Relaxed point defects in Mg4InGa7Te16 (P1)

Each is one defect in a periodic cell, named by the atoms that it adds and removes. Nearby atoms may have rearranged, and its site needn't be the most stable one. Unless it was free, the lattice is the bulk crystal's, which may come from another functional.

Ga in place of one Te atom (Ga15In2Mg8Te31, charge +3), relaxed in r2SCAN:
56
Lattice="8.7553 -8.7566 -0.0006 -8.7616 -8.7629 -0.0003 -8.7583 -0.0038 -12.0357" pbc="T T T"
Ga -4.359 -13.077 -12.008
Mg -8.871 -8.825 -11.974
Te -6.628 -13.232 -10.662
Te -10.869 -12.988 -10.652
Te -2.497 -8.678 -10.671
Te -6.497 -8.588 -10.566
Te -6.544 -4.364 -10.582
Te -10.864 -4.171 -10.571
Te -11.242 -8.913 -10.425
Te -15.706 -8.758 -10.205
Mg -13.725 -10.701 -10.146
Ga -2.49 -10.743 -9.137
Ga -6.509 -15.212 -8.953
Mg -6.506 -10.902 -9.044
Mg -11.051 -6.512 -8.957
Ga -6.428 -6.511 -9.016
Mg -2.294 -6.45 -8.997
Ga -10.901 -10.994 -8.828
Ga -0.191 -9.534 -8.462
Te -8.626 -6.691 -7.486
Te 0.072 -6.67 -7.448
Te -4.358 -2.331 -7.39
Te -4.515 -15.205 -7.274
Te -8.763 -11.007 -7.332
Te -4.269 -11.037 -7.282
Te -4.481 -6.411 -7.264
Ga -4.372 -0.044 -6.066
Ga -4.359 -8.713 -6
Ga -0.057 -4.453 -5.902
Ga -8.72 -4.962 -5.619
Te -2.314 -13.257 -4.681
Te 2.076 -8.959 -4.675
Te -10.876 -8.709 -4.693
Te -2.345 -4.519 -4.667
Te -6.464 -13.076 -4.643
Te -6.635 -8.905 -4.585
Te -2.107 -8.695 -4.629
Te -6.41 -4.286 -4.648
Ga -2.205 -15.395 -3.089
Mg -2.132 -10.977 -2.971
Ga -2.156 -6.576 -3.045
In 2.12 -6.638 -3.006
Mg -2.165 -2.24 -3.043
Ga -6.651 -11.023 -2.918
Ga 2.121 -10.978 -2.902
In -6.53 -6.606 -2.927
Te -0.151 -15.115 -1.446
Te 0.081 -11.182 -1.355
Te -4.494 -10.974 -1.356
Te 4.291 -10.873 -1.413
Te 4.482 -6.785 -1.395
Te -0.146 -6.417 -1.375
Te 0.052 -2.46 -1.398
Te -4.218 -6.683 -1.284
Mg -0.159 -0.037 -0.178
Ga 4.374 -4.51 -0.015

Ga in place of one Te atom (Ga15In2Mg8Te31, charge -1), relaxed in r2SCAN:
56
Lattice="8.7553 -8.7566 -0.0006 -8.7616 -8.7629 -0.0003 -8.7583 -0.0038 -12.0357" pbc="T T T"
Mg 0.101 -8.814 -11.665
Te -6.647 -13.304 -10.676
Te -10.938 -13.084 -10.673
Te -11.054 -8.87 -10.619
Te -2.382 -8.894 -10.558
Te -6.369 -8.655 -10.627
Te -6.662 -4.471 -10.613
Te -10.924 -4.289 -10.624
Te -14.985 -8.688 -10.493
Ga -10.979 -10.936 -9.058
Mg -6.543 -10.946 -9.091
Ga -6.485 -15.354 -8.989
Ga -2.3 -10.953 -8.991
Mg -10.972 -6.612 -9.012
Ga -6.545 -6.611 -9.032
Mg -2.232 -6.612 -9.013
Mg -6.497 -2.201 -8.958
Te -8.846 -10.895 -7.472
Te -0.123 -10.892 -7.457
Te -8.652 -6.647 -7.414
Te 0.117 -6.644 -7.429
Te -4.491 -6.451 -7.361
Te -4.459 -15.182 -7.314
Te -4.353 -11.051 -7.331
Te -4.219 -2.298 -7.325
Ga -8.787 -13.14 -6.091
Ga -8.766 -4.37 -6.069
Ga -13.077 -8.734 -6.03
Ga -4.388 -8.736 -6.038
Te -2.302 -13.178 -4.772
Te -6.423 -4.243 -4.788
Te -6.497 -12.982 -4.698
Te 2.119 -8.872 -4.663
Te -2.123 -8.636 -4.662
Te -2.255 -4.434 -4.685
Te -6.613 -8.816 -4.615
Te -10.906 -8.572 -4.589
Mg -2.171 -10.97 -3.077
Ga -2.169 -6.516 -3.089
Ga -2.009 -15.117 -2.991
Ga 2.163 -11.021 -3.038
Ga -6.597 -10.914 -2.982
In 2.156 -6.523 -3.043
Mg -2.163 -2.137 -3.042
In -6.823 -6.411 -2.854
Te 0.092 -11.279 -1.497
Te -4.469 -10.882 -1.42
Te 4.261 -10.9 -1.433
Te -4.241 -6.629 -1.441
Te 4.467 -6.594 -1.445
Te -0.125 -6.466 -1.439
Te 0.092 -2.189 -1.443
Ga -0.232 -15.604 -1.333
Mg 0.052 -8.906 -0.025
Ga -4.384 -4.39 -0.024
Ga 4.306 -4.365 -0.011

Ga in place of one Te atom (Ga15In2Mg8Te31, charge -3), relaxed in r2SCAN:
56
Lattice="8.7553 -8.7566 -0.0006 -8.7616 -8.7629 -0.0003 -8.7583 -0.0038 -12.0357" pbc="T T T"
Ga -13.075 -13.07 -11.994
Ga -4.349 -12.966 -11.979
Mg -0.062 -8.785 -11.938
Te -15.107 -8.519 -10.723
Te -6.588 -4.429 -10.659
Te -6.643 -13.123 -10.649
Te -10.832 -12.956 -10.582
Te -6.42 -8.598 -10.63
Te -11.075 -8.857 -10.54
Te -2.372 -8.893 -10.479
Te -10.958 -4.126 -10.432
Mg -6.322 -2.046 -9.153
Ga -6.551 -15.273 -9.086
Mg -2.26 -6.558 -9.075
Mg -6.449 -10.836 -8.999
Ga -6.58 -6.554 -9.033
Mg -10.991 -6.542 -9.017
Ga -10.821 -10.884 -8.947
Ga -1.913 -10.745 -8.613
Ga 0.396 -11.094 -7.566
Te 0.084 -6.599 -7.493
Te -4.557 -15.256 -7.364
Te -8.677 -6.654 -7.424
Te -4.512 -6.431 -7.374
Te -4.164 -2.356 -7.401
Te -8.721 -10.867 -7.334
Te -4.296 -10.98 -7.25
Ga 4.117 -8.851 -6.159
Ga -8.696 -4.286 -6.111
Ga -8.674 -13.161 -6.008
Ga -4.461 -8.704 -6.021
Te 1.649 -9.421 -5.284
Te -2.249 -13.248 -4.72
Te -2.249 -4.462 -4.74
Te -6.486 -13.188 -4.561
Te -6.695 -8.888 -4.559
Te -11.214 -8.628 -4.619
Te -2.216 -8.614 -4.621
Te -6.407 -4.524 -4.627
Ga 2.078 -11.097 -3.193
Mg -2.218 -10.994 -3.083
Mg -2.217 -2.197 -3.068
Ga -2.249 -15.229 -3.036
Ga -6.653 -11.102 -2.994
In 2.235 -7.203 -2.981
Ga -2.114 -6.467 -3.046
In -6.561 -6.649 -2.823
Te 0.066 -11.071 -1.534
Te 4.189 -10.803 -1.525
Te 0.02 -2.322 -1.452
Te -0.176 -15.183 -1.399
Te -4.51 -10.873 -1.435
Te -0.174 -6.308 -1.382
Te -4.154 -6.552 -1.31
Te 4.695 -6.577 -1.165
Mg -0.026 -8.721 -0.039

Ga in place of one Te atom (Ga15In2Mg8Te31, charge +2, atomic moments summing to 0.6 μB), loosely relaxed in r2SCAN:
56
Lattice="8.7553 -8.7566 -0.0006 -8.7616 -8.7629 -0.0003 -8.7583 -0.0038 -12.0357" pbc="T T T"
Ga -4.409 -13.122 -12.001
Ga -4.445 -4.338 -11.953
Mg -8.733 -8.988 -11.913
Mg -8.7 -0.591 -11.524
Te -6.677 -13.293 -10.657
Te -10.907 -13.087 -10.641
Te -11.124 -8.934 -10.614
Te -2.418 -8.865 -10.566
Te -15.048 -8.654 -10.566
Te -6.343 -8.701 -10.624
Te -6.674 -4.464 -10.575
Te -10.924 -4.265 -10.612
Mg -10.971 -6.635 -9.059
Ga -6.535 -6.635 -9.053
Ga -6.524 -15.359 -8.979
Ga -10.956 -10.96 -8.998
Mg -6.537 -10.971 -9.03
Ga -2.306 -10.936 -8.973
Mg -2.194 -6.61 -8.97
Mg -6.443 -2.162 -8.945
Te -8.651 -6.743 -7.453
Te -8.836 -10.897 -7.401
Te -0.107 -10.878 -7.448
Te 0.132 -6.683 -7.379
Te -4.502 -6.445 -7.376
Te -4.44 -15.158 -7.346
Te -4.329 -11.053 -7.262
Te -4.205 -2.251 -7.253
Ga -8.72 -4.435 -6.236
Ga -0.006 -4.407 -6.059
Ga -4.287 -17.423 -6.016
Ga -4.421 -8.697 -6.03
Te -6.385 -4.282 -4.867
Te -2.214 -13.188 -4.765
Te -6.456 -13.02 -4.675
Te 2.151 -8.862 -4.665
Te -2.152 -8.608 -4.684
Te -2.263 -4.453 -4.685
Te -6.684 -8.833 -4.553
Te -10.83 -8.55 -4.522
Ga 2.251 -11.036 -3.116
Mg -2.292 -10.905 -3.131
Ga -2.159 -6.519 -3.087
Ga -2.35 -15.164 -3.024
In 2.129 -6.54 -3.003
In -6.53 -6.441 -2.977
Mg -2.179 -2.187 -3.015
Ga -6.606 -10.988 -2.931
Ga -0.17 -14.108 -2.081
Te 0.067 -11.378 -1.646
Te -4.481 -10.894 -1.385
Te 4.243 -10.9 -1.421
Te -4.226 -6.656 -1.354
Te -0.145 -6.61 -1.391
Te 0.069 -2.468 -1.447
Te 4.44 -6.651 -1.293

Ga in place of one Mg atom (Ga15In2Mg7Te32, charge -1), relaxed in r2SCAN:
56
Lattice="8.7553 -8.7566 -0.0006 -8.7616 -8.7629 -0.0003 -8.7583 -0.0038 -12.0357" pbc="T T T"
Mg -0.04 -8.758 -12.004
Te -10.896 -13.007 -10.661
Te -6.596 -13.179 -10.641
Te -15.145 -8.63 -10.631
Te -6.415 -8.62 -10.645
Te -10.874 -4.406 -10.595
Te -6.624 -4.399 -10.64
Te -2.35 -9.026 -10.522
Te -11.098 -8.835 -10.464
Ga -6.497 -15.319 -9.087
Ga -10.987 -6.621 -9.064
Ga -6.554 -6.558 -9.101
Mg -2.232 -6.643 -9.101
Mg -6.495 -10.862 -9.011
Mg -6.508 -2.1 -8.99
Ga -2.17 -11.054 -8.873
Ga -10.935 -11.007 -8.877
Te -8.761 -6.626 -7.515
Te 0.144 -6.621 -7.486
Te -4.371 -15.181 -7.431
Te -4.518 -6.431 -7.412
Te -4.305 -11.055 -7.292
Te -8.759 -10.864 -7.337
Te -0.017 -10.878 -7.317
Te -4.303 -2.263 -7.28
Ga -4.394 -8.724 -6.096
Ga -8.706 -13.167 -6.044
Ga -13.084 -8.731 -6.044
Ga -8.757 -4.397 -6.005
Te -6.684 -8.989 -4.803
Te 2.123 -8.966 -4.771
Te -2.268 -4.45 -4.762
Te -2.305 -13.21 -4.709
Te -2.172 -8.591 -4.661
Te -6.452 -13.198 -4.649
Te -10.887 -8.588 -4.597
Te -6.497 -4.461 -4.628
Ga -6.584 -11.052 -3.089
Ga 2.183 -11.068 -3.069
Mg -2.157 -10.934 -3.078
Ga -2.213 -6.47 -3.086
Mg -2.142 -2.209 -3.075
Ga -2.224 -15.22 -3.016
In 2.072 -6.764 -2.854
In -6.728 -6.824 -2.808
Te 0.104 -11.052 -1.502
Te -4.478 -10.856 -1.473
Te 4.303 -10.896 -1.452
Te 0.119 -2.303 -1.506
Te -4.197 -6.633 -1.352
Te -0.338 -15.052 -1.26
Te 4.527 -6.597 -1.315
Te -0.299 -6.305 -1.349
Ga -4.38 -13.063 -0.012
Mg -0.032 -8.724 -0.008
Ga -4.367 -4.372 -0.021

Ga in place of one In atom (Ga15InMg8Te32, charge -2), relaxed in r2SCAN:
56
Lattice="8.7553 -8.7566 -0.0006 -8.7616 -8.7629 -0.0003 -8.7583 -0.0038 -12.0357" pbc="T T T"
Mg -8.793 -8.759 -12.018
Mg -0.056 -8.748 -12.026
Te -6.594 -13.176 -10.656
Te -10.919 -13.072 -10.655
Te -15.174 -8.605 -10.64
Te -6.412 -8.604 -10.617
Te -6.612 -4.412 -10.622
Te -10.855 -4.302 -10.644
Te -11.106 -8.953 -10.537
Te -2.364 -8.95 -10.544
Ga -6.518 -15.309 -9.064
Mg -10.978 -6.635 -9.067
Mg -2.239 -6.635 -9.068
Mg -6.497 -10.868 -9.018
Ga -6.522 -6.552 -9.042
Mg -6.501 -2.09 -9.011
Ga -10.943 -11.022 -8.933
Ga -2.161 -11.003 -8.946
Te -8.645 -6.622 -7.451
Te 0.111 -6.633 -7.48
Te -4.477 -15.176 -7.39
Te -8.772 -10.896 -7.357
Te -4.478 -6.447 -7.366
Te -4.279 -11.053 -7.324
Te -0.019 -10.858 -7.348
Te -4.305 -2.246 -7.292
Ga -4.412 -17.454 -6.054
Ga -4.39 -8.749 -6.069
Ga -8.704 -13.186 -6.035
Ga -8.7 -4.389 -6.032
Te -6.683 -9.041 -4.783
Te -2.269 -13.193 -4.745
Te 2.097 -8.85 -4.657
Te -2.257 -4.438 -4.748
Te -6.474 -13.266 -4.59
Te -10.931 -8.59 -4.641
Te -2.168 -8.603 -4.633
Te -6.472 -4.39 -4.609
Ga -2.272 -15.223 -3.075
Ga -6.586 -11.092 -3.058
Mg -2.16 -10.951 -3.061
Ga -2.168 -6.458 -3.081
Mg -2.157 -2.182 -3.077
Ga 2.164 -11.014 -3.049
Ga 2.084 -6.707 -2.888
In -6.693 -6.814 -2.794
Te 0.099 -11.076 -1.485
Te -4.485 -10.86 -1.458
Te 4.289 -10.846 -1.458
Te 0.1 -2.311 -1.5
Te 4.415 -6.573 -1.438
Te -0.16 -6.37 -1.447
Te -0.39 -15.075 -1.322
Te -4.129 -6.577 -1.336
Ga -4.39 -13.085 -0.023
Ga 4.424 -13.06 -0.005

In in place of one Te atom (Ga14In3Mg8Te31, charge +1), relaxed in r2SCAN:
56
Lattice="8.7553 -8.7566 -0.0006 -8.7616 -8.7629 -0.0003 -8.7583 -0.0038 -12.0357" pbc="T T T"
Mg -8.716 -8.934 -11.985
Ga -4.468 -4.381 -12.003
Mg -8.703 -0.606 -11.553
Te -6.705 -13.345 -10.729
Te -10.924 -13.111 -10.664
Te -11.097 -8.914 -10.648
Te -2.411 -8.864 -10.589
Te -15.049 -8.693 -10.584
Te -6.36 -8.677 -10.636
Te -6.656 -4.453 -10.555
Te -10.964 -4.257 -10.617
Mg -6.556 -10.961 -9.101
Mg -10.968 -6.627 -9.065
Ga -6.534 -15.402 -9.004
Ga -10.928 -10.923 -9.032
Ga -2.313 -10.929 -8.971
Ga -6.566 -6.632 -9.036
Mg -2.225 -6.626 -8.973
Mg -6.441 -2.174 -8.905
Te -4.458 -15.153 -7.378
Te -8.813 -10.901 -7.441
Te -0.122 -10.915 -7.438
Te -8.674 -6.714 -7.435
Te 0.119 -6.688 -7.406
Te -4.519 -6.45 -7.377
Te -4.377 -11.041 -7.32
Te -4.144 -2.224 -7.275
Ga -8.765 -13.17 -6.087
Ga -8.763 -4.439 -6.11
Ga -4.454 -8.706 -6.031
Ga -12.983 -8.639 -5.994
Te -2.291 -13.242 -4.752
Te -6.392 -4.302 -4.844
Te -6.453 -13.004 -4.721
Te 2.178 -8.872 -4.707
Te -2.163 -8.631 -4.711
Te -2.259 -4.459 -4.721
Te -6.675 -8.787 -4.528
Te -10.823 -8.503 -4.445
Ga 2.237 -11.05 -3.15
Mg -2.295 -10.958 -3.184
Ga -2.12 -6.526 -3.124
In 2.144 -6.537 -3.067
Mg -2.184 -2.182 -3.052
Ga -6.599 -10.965 -2.972
Ga -2.255 -15.097 -2.836
In -6.56 -6.419 -2.819
Te 0.06 -11.241 -1.661
Te 0.072 -2.465 -1.483
In -0.103 -14.168 -1.44
Te -4.48 -10.916 -1.41
Te 4.237 -10.922 -1.447
Te -4.124 -6.691 -1.379
Te -0.109 -6.554 -1.444
Te 4.362 -6.679 -1.317
Ga -4.397 -4.405 -0.038

In in place of one Te atom (Ga14In3Mg8Te31, charge +3), loosely relaxed in r2SCAN:
56
Lattice="8.7553 -8.7566 -0.0006 -8.7616 -8.7629 -0.0003 -8.7583 -0.0038 -12.0357" pbc="T T T"
Mg -8.711 -8.803 -11.913
Mg -8.75 -0.6 -11.572
Te -10.818 -13.223 -10.743
Te -11.136 -8.941 -10.664
Te -15.084 -8.64 -10.657
Te -6.304 -8.626 -10.661
Te -6.577 -4.496 -10.677
Te -2.442 -8.914 -10.557
Te -10.884 -4.268 -10.555
Te -6.509 -13.219 -10.543
Ga -10.897 -10.944 -9.063
Mg -10.974 -6.667 -9.056
Ga -6.501 -6.598 -9.059
Mg -6.475 -2.189 -9.06
Ga -6.562 -15.45 -8.975
Mg -6.537 -10.782 -8.989
Ga -2.313 -10.943 -8.909
Mg -2.219 -6.703 -8.943
Te -8.626 -6.748 -7.481
Te -4.479 -15.234 -7.381
Te -8.845 -10.911 -7.415
Te -0.078 -10.917 -7.438
Te 0.113 -6.708 -7.383
Te -4.506 -6.402 -7.354
Te -4.224 -2.394 -7.41
Te -4.379 -10.999 -7.229
Ga -13.107 -8.811 -6.186
Ga -8.699 -4.476 -6.198
Ga -0.005 -4.426 -6.069
Ga -4.477 -8.637 -5.963
Te -2.21 -13.165 -4.767
Te -6.449 -13.025 -4.717
Te 2.144 -8.936 -4.739
Te -10.862 -8.674 -4.747
Te -2.177 -8.614 -4.677
Te -2.281 -4.464 -4.74
Te -6.456 -4.386 -4.691
Te -6.754 -8.777 -4.451
Ga -2.735 -15.286 -3.49
Ga 2.272 -11.028 -3.105
Mg -2.291 -10.911 -3.108
In 2.077 -6.589 -3.099
Ga -2.176 -6.506 -3.114
Mg -2.188 -2.214 -3.068
Ga -6.634 -11.008 -2.952
In -6.716 -6.444 -2.72
Te 0.093 -11.047 -1.618
Te 0.038 -2.475 -1.477
Te -4.492 -10.914 -1.408
Te 4.278 -10.868 -1.424
Te 4.462 -6.753 -1.427
Te -0.151 -6.471 -1.433
Te -4.212 -6.645 -1.342
In 0.319 -13.735 -0.644
Ga -4.39 -13.175 -0.078
Ga -4.271 -4.341 -0.019

In in place of one Te atom (Ga14In3Mg8Te31, charge -1), loosely relaxed in r2SCAN:
56
Lattice="8.7553 -8.7566 -0.0006 -8.7616 -8.7629 -0.0003 -8.7583 -0.0038 -12.0357" pbc="T T T"
Mg 0.077 -8.754 -11.736
Te -6.384 -8.663 -10.65
Te -6.568 -13.254 -10.62
Te -11.015 -13.055 -10.627
Te -11.076 -8.872 -10.615
Te -2.405 -8.859 -10.613
Te -15.005 -8.655 -10.558
Te -6.691 -4.463 -10.624
Te -10.896 -4.276 -10.635
Ga -6.565 -6.611 -9.056
Ga -6.492 -15.363 -8.994
Ga -11.019 -10.904 -9.017
Mg -6.55 -10.892 -9.047
Ga -2.283 -10.922 -9.029
Mg -10.979 -6.6 -9.019
Mg -2.234 -6.618 -9.018
Mg -6.503 -2.171 -9.005
Te -8.869 -10.892 -7.455
Te -0.112 -10.856 -7.493
Te -8.659 -6.642 -7.433
Te 0.109 -6.643 -7.441
Te -4.502 -6.454 -7.386
Te -4.476 -15.211 -7.32
Te -4.334 -11.018 -7.35
Te -4.262 -2.277 -7.307
Ga -8.797 -13.143 -6.088
Ga -8.776 -4.344 -6.11
Ga -13.076 -8.73 -5.977
Ga -4.387 -8.72 -6.031
Te -2.322 -13.186 -4.863
Te -6.424 -4.271 -4.844
Te -6.512 -12.997 -4.694
Te -2.124 -8.643 -4.655
Te -2.259 -4.443 -4.679
Te 2.098 -8.899 -4.632
Te -6.622 -8.808 -4.621
Te -10.897 -8.548 -4.55
Ga 2.166 -11.101 -3.064
Mg -2.21 -11.026 -3.137
Ga -2.16 -6.524 -3.082
Mg -2.17 -2.128 -3.056
Ga -6.604 -10.906 -3.001
In 2.151 -6.542 -3.027
Ga -1.902 -15.039 -2.945
In -6.887 -6.42 -2.828
Te 0.059 -11.438 -1.517
Te 4.46 -6.593 -1.461
Te 0.087 -2.147 -1.451
Te -4.475 -10.89 -1.439
Te 4.245 -10.916 -1.444
Te -4.217 -6.644 -1.445
Te -0.125 -6.562 -1.426
In -0.19 -14.773 -0.765
Mg 0.027 -9.011 -0.004
Ga -4.338 -4.408 -0.046
Ga 4.258 -4.382 -0.04

In in place of one Te atom (Ga14In3Mg8Te31, charge +2, atomic moments summing to 0.6 μB), relaxed in r2SCAN:
56
Lattice="8.7553 -8.7566 -0.0006 -8.7616 -8.7629 -0.0003 -8.7583 -0.0038 -12.0357" pbc="T T T"
Ga -4.459 -4.386 -12.02
Mg -8.712 -8.882 -11.937
Mg -8.708 -0.622 -11.547
Te -6.706 -13.329 -10.732
Te -10.896 -13.154 -10.699
Te -11.118 -8.929 -10.647
Te -2.419 -8.88 -10.589
Te -15.05 -8.678 -10.605
Te -6.332 -8.666 -10.629
Te -6.646 -4.466 -10.58
Te -10.956 -4.27 -10.615
Mg -6.543 -10.951 -9.087
Mg -10.974 -6.641 -9.067
Ga -6.548 -15.406 -9.012
Ga -10.903 -10.935 -9.034
Ga -2.307 -10.94 -8.974
Mg -2.216 -6.659 -8.964
Ga -6.534 -6.621 -9.033
Mg -6.439 -2.172 -8.947
Te -0.109 -10.904 -7.45
Te -8.662 -6.726 -7.452
Te -4.463 -15.155 -7.387
Te -8.806 -10.911 -7.431
Te 0.124 -6.696 -7.402
Te -4.505 -6.426 -7.361
Te -4.357 -11.042 -7.297
Te -4.16 -2.262 -7.299
Ga -8.76 -4.441 -6.171
Ga -8.76 -13.183 -6.075
Ga -13.01 -8.662 -6.046
Ga -4.445 -8.691 -6.026
Te -6.447 -4.333 -4.781
Te -2.261 -13.203 -4.737
Te -6.443 -13.02 -4.713
Te 2.175 -8.881 -4.718
Te -2.158 -8.614 -4.707
Te -2.263 -4.455 -4.721
Te -6.697 -8.825 -4.533
Te -10.808 -8.534 -4.528
Ga 2.251 -11.026 -3.129
Mg -2.295 -10.906 -3.147
In 2.142 -6.555 -3.059
Ga -2.138 -6.516 -3.118
Mg -2.176 -2.184 -3.056
Ga -2.298 -15.141 -2.989
Ga -6.611 -10.998 -2.954
In -6.603 -6.474 -2.844
Te 0.071 -11.15 -1.647
Te 0.06 -2.479 -1.473
Te -4.486 -10.914 -1.399
Te 4.253 -10.906 -1.442
Te -4.169 -6.686 -1.367
Te -0.119 -6.523 -1.432
Te 4.422 -6.698 -1.327
In -0.157 -14.029 -1.229
Ga -4.392 -4.389 -0.032

Ga in place of one Mg atom (Ga29In4Mg15Te64, charge +1), relaxed in r2SCAN:
112
Lattice="8.7552 -8.756 12.0353 -8.7555 8.7573 12.0364 -8.7618 -8.7623 12.0356" pbc="T T T"
Ga 0.022 -0.021 0.032
Te -0.09 -2.123 4.612
Ga -4.337 0.037 5.98
Te -2.279 -4.459 7.318
Te 2.295 -4.257 7.322
Te -2.13 0.1 7.412
In -6.565 -6.552 9.018
In 2.143 -6.542 9.004
Mg -2.146 -2.221 9.017
Ga -6.593 -2.24 9.084
Ga 2.154 -2.244 9.086
Ga -6.56 6.563 9.101
Te -4.242 -6.632 10.645
Te -0.133 -6.387 10.623
Te 0.093 -2.376 10.615
Te -4.465 -2.127 10.633
Te -4.246 2.121 10.632
Te 4.48 -6.639 10.653
Mg 0.021 -8.793 12.087
Ga -4.402 -4.344 12.073
Ga 4.338 -4.341 12.072
Mg -8.736 -0.037 12.085
Mg 0.025 -0.035 12.085
Ga -4.401 4.394 12.074
Te 6.502 -8.854 13.411
Te -6.474 -8.644 13.403
Te -6.661 -4.471 13.429
Te -6.644 4.253 13.443
Te -2.371 -8.856 13.497
Te 2.406 -8.64 13.481
Te 2.106 -4.484 13.458
Te -2.162 -4.28 13.464
Te -2.358 -0.097 13.478
Te -6.358 0.115 13.459
Mg 2.204 -10.914 15.035
Ga -6.571 -6.561 15.039
Mg -6.54 -2.139 15.038
Ga -2.25 -10.924 15.061
Mg -2.215 -6.594 15.081
Ga 2.242 -6.591 15.061
Mg 6.543 -6.558 15.059
Ga -2.253 -2.145 15.057
Ga -6.511 2.142 15.059
Mg -2.225 2.15 15.076
Te -8.864 -2.135 16.64
Te -0.106 -2.128 16.641
Te -8.642 2.093 16.647
Te -4.319 -11.039 16.719
Te 4.489 -11.008 16.684
Te -0.115 -10.902 16.66
Te -8.661 -6.674 16.652
Te 0.123 -6.653 16.666
Te -4.514 -6.458 16.697
Te 4.291 -6.424 16.729
Te -4.3 -2.278 16.739
Te -4.48 2.329 16.748
Ga -4.38 -8.738 18.018
Ga -8.785 -4.395 17.992
Ga -0.033 -4.388 17.989
Ga -13.104 0.031 18.017
Ga -4.363 0.029 18.02
Ga -8.774 4.343 17.991
Te -2.264 -13.247 19.401
Te 2.286 -13.025 19.373
Te -6.644 -8.9 19.438
Te 2.133 -8.901 19.419
Te -2.149 -8.652 19.425
Te -11.043 -4.463 19.353
Te -2.287 -4.446 19.369
Te -6.467 -4.26 19.356
Te 2.266 -4.226 19.399
Te -6.637 -0.14 19.438
Te -10.891 0.094 19.448
Te -2.122 0.089 19.445
Mg -2.168 -10.967 21.045
In 2.17 -6.55 21.041
Ga -10.91 -6.517 20.978
In -6.609 -6.541 21.047
Ga -2.172 -6.519 20.973
Mg -10.901 -2.225 21.048
Ga -10.903 2.238 20.975
Ga -6.611 -2.245 21.12
Mg -2.195 -2.207 21.061
Te 0.086 -11.144 22.635
Te -0.129 -6.376 22.638
Te -0.128 -15.233 22.716
Te -4.476 -10.888 22.667
Te -4.259 -6.641 22.669
Te -8.89 -6.389 22.659
Te -8.668 -2.378 22.656
Te 0.091 -2.27 22.712
Te -13.211 -2.128 22.69
Te -4.484 -2.137 22.682
Ga -4.422 -4.366 24.107
Te -2.167 -13.026 25.479
Te -2.363 -8.853 25.511
Te -6.361 -8.641 25.499
Te -6.648 -4.495 25.498
Te -10.917 -4.29 25.495
Te -2.152 -4.306 25.47
Mg -6.542 -10.901 27.068
Ga -2.254 -10.901 27.093
Ga -6.511 -6.612 27.094
Mg -2.229 -6.613 27.118
Mg -15.312 -2.193 27.058
Ga -2.194 -2.198 27.073
Te -8.643 -6.67 28.684
Te -4.304 -11.036 28.775
Te -4.485 -6.424 28.787
Ga -8.782 -4.422 30.026
Te -6.652 -8.887 31.472
Ga -10.958 -6.563 33.039

In in place of one Mg atom (Ga28In5Mg15Te64, charge +1), relaxed in r2SCAN:
112
Lattice="8.7552 -8.756 12.0353 -8.7555 8.7573 12.0364 -8.7618 -8.7623 12.0356" pbc="T T T"
In 0.023 -0.027 0.039
Mg -2.221 2.209 3.06
Te -0.102 -2.126 4.619
Ga -4.346 0.032 5.988
Te -2.278 -4.462 7.323
Te 2.296 -4.258 7.325
Te -2.132 0.1 7.412
In 2.147 -6.543 9.008
Mg -2.147 -2.221 9.019
Ga -6.592 -2.238 9.086
Ga 2.156 -2.245 9.091
Ga -6.552 6.53 9.065
Te -4.248 -6.632 10.64
Te 4.494 -6.635 10.646
Te -0.131 -6.387 10.625
Te 0.093 -2.375 10.616
Te -4.466 -2.127 10.637
Te -4.247 2.12 10.637
Mg 0.022 -8.795 12.082
Ga -4.403 -4.346 12.074
Ga 4.339 -4.343 12.074
Mg -8.734 -0.039 12.094
Mg 0.025 -0.035 12.087
Ga -4.403 4.394 12.076
Te -6.657 -4.485 13.439
Te -2.36 -8.858 13.494
Te 6.375 -8.856 13.5
Te -6.344 -8.647 13.493
Te 2.397 -8.639 13.479
Te 2.106 -4.486 13.456
Te -2.16 -4.283 13.461
Te -2.357 -0.098 13.481
Te -6.355 0.115 13.462
Te -6.643 4.258 13.451
Mg 2.207 -10.913 15.034
Mg -6.539 -2.142 15.037
Mg -6.545 -10.965 15.062
Ga 6.525 -10.967 15.077
Ga -2.248 -10.924 15.06
Ga -6.533 -6.551 15.079
Mg -2.218 -6.596 15.078
Ga 2.24 -6.593 15.06
Ga -2.251 -2.149 15.057
Ga -6.513 2.142 15.06
Mg -2.225 2.15 15.077
Te -8.863 -2.135 16.641
Te -0.106 -2.133 16.643
Te -8.643 2.092 16.649
Te -4.301 -11.041 16.739
Te 4.461 -11.03 16.724
Te -0.111 -10.896 16.65
Te -8.649 -6.671 16.66
Te 0.117 -6.66 16.657
Te -4.486 -6.437 16.737
Te 4.275 -6.426 16.745
Te -4.3 -2.279 16.74
Te -4.482 2.331 16.746
Ga -4.365 -8.735 18.028
Ga -8.782 -4.394 17.996
Ga -0.028 -4.398 17.983
Ga -13.104 0.026 18.013
Ga -4.362 0.03 18.017
Ga -8.775 4.342 17.995
Te -2.281 -13.219 19.365
Te 2.291 -13.004 19.351
Te -6.636 -8.901 19.441
Te 2.125 -8.898 19.428
Te -2.137 -8.656 19.437
Te -11.042 -4.462 19.357
Te -2.284 -4.46 19.358
Te -6.465 -4.257 19.362
Te 2.288 -4.251 19.365
Te -6.634 -0.139 19.44
Te -10.893 0.091 19.449
Te -2.123 0.101 19.44
In 2.205 -15.291 21.017
Mg -2.167 -10.97 21.05
Ga -10.912 -6.519 20.98
In -6.607 -6.543 21.05
Ga -2.169 -6.521 20.978
In 2.169 -6.548 21.045
Mg -2.209 -2.215 21.029
Ga -10.903 2.235 20.977
Mg -10.906 -2.225 21.054
Ga -6.61 -2.242 21.124
Te -0.123 -15.111 22.639
Te 0.088 -11.135 22.638
Te -0.129 -6.389 22.643
Te 0.088 -2.404 22.632
Te -4.474 -10.888 22.672
Te -4.258 -6.641 22.675
Te -8.891 -6.391 22.658
Te -8.668 -2.38 22.657
Te -13.227 -2.128 22.687
Te -4.479 -2.136 22.68
Ga -4.421 -4.365 24.108
Te -2.166 -13.035 25.485
Te -2.364 -8.856 25.513
Te -6.361 -8.642 25.501
Te -6.649 -4.494 25.495
Te -10.918 -4.291 25.495
Te -2.155 -4.294 25.48
Mg -6.543 -10.903 27.068
Ga -2.251 -10.905 27.093
Ga -6.514 -6.611 27.093
Mg -2.229 -6.612 27.116
Te -8.643 -6.668 28.686
Te -4.303 -11.041 28.772
Te -4.485 -6.427 28.785
Ga -8.782 -4.414 30.018
Te -6.651 -8.892 31.465
Ga -10.965 -6.528 33.004
